Relaxed crystal structures

TiNb3B8 (P6/mmm), relaxed in r2SCAN:
{"group": "P6/mmm", "cell": {"a": 6.179, "c": 3.287}, "sites": [["Ti", "1a", 0, 0, 0], ["Nb", "3f", 0.5, 0, 0], ["B", "2d", "1/3", "2/3", 0.5], ["B", "6m", 0.1646, 0.3292, 0.5]]}

NbWB2 (I41md), relaxed in r2SCAN:
{"group": "I4_1md", "cell": {"a": 3.167, "c": 17.259}, "sites": [["Nb", "4a", 0, 0, 0.177], ["W", "4a", 0, 0, 0.5721], ["B", "4a", 0, 0, 0.031], ["B", "4a", 0, 0, 0.7221]]}

TiNb3Be2B6 (P6/mmm), relaxed in r2SCAN:
{"group": "P6/mmm", "cell": {"a": 6.344, "c": 3.251}, "sites": [["Ti", "1a", 0, 0, 0], ["Nb", "3f", 0.5, 0, 0], ["Be", "2d", "1/3", "2/3", 0.5], ["B", "6m", 0.16, 0.32, 0.5]]}

Nb3VBe4B4 (P-6m2), relaxed in r2SCAN:
{"group": "P-6m2", "cell": {"a": 6.491, "c": 3.197}, "sites": [["V", "1a", 0, 0, 0], ["Nb", "3j", 0.4997, 0.5003, 0], ["Be", "1f", "2/3", "1/3", 0.5], ["Be", "3k", 0.1628, 0.8372, 0.5], ["B", "1d", "1/3", "2/3", 0.5], ["B", "3k", 0.8345, 0.1655, 0.5]]}

TaNb3Be4B4 (P-6m2), relaxed in r2SCAN:
{"group": "P-6m2", "cell": {"a": 6.529, "c": 3.254}, "sites": [["Ta", "1a", 0, 0, 0], ["Nb", "3j", 0.4999, 0.5001, 0], ["Be", "1f", "2/3", "1/3", 0.5], ["Be", "3k", 0.1667, 0.8333, 0.5], ["B", "1d", "1/3", "2/3", 0.5], ["B", "3k", 0.8339, 0.1661, 0.5]]}

TaNb3Be4B4 (Pmm2), relaxed in r2SCAN:
{"group": "Pmm2", "cell": {"a": 3.265, "b": 3.262, "c": 11.268}, "sites": [["Ta", "1a", 0, 0, 0], ["Nb", "1b", 0, 0.5, 0.2496], ["Nb", "1d", 0.5, 0.5, 0.5004], ["Nb", "1c", 0.5, 0, 0.7508], ["Be", "1a", 0, 0, 0.4165], ["Be", "1b", 0, 0.5, 0.6671], ["Be", "1d", 0.5, 0.5, 0.9166], ["Be", "1c", 0.5, 0, 0.1663], ["B", "1a", 0, 0, 0.5834], ["B", "1b", 0, 0.5, 0.8341], ["B", "1d", 0.5, 0.5, 0.0824], ["B", "1c", 0.5, 0, 0.333]]}

TaNb3Be4B4 (P42cm), relaxed in r2SCAN:
{"group": "P4_2cm", "cell": {"a": 4.614, "c": 11.282}, "sites": [["Ta", "2a", 0, 0, 0], ["Nb", "2b", 0.5, 0.5, -0.0002], ["Nb", "4d", 0.2497, 0.2497, 0.2503], ["B", "4c", 0, 0.5, 0.0829], ["Be", "4c", 0, 0.5, 0.4168], ["B", "4d", 0.2491, 0.2491, 0.8334], ["Be", "4d", 0.2501, 0.2501, 0.6668]]}
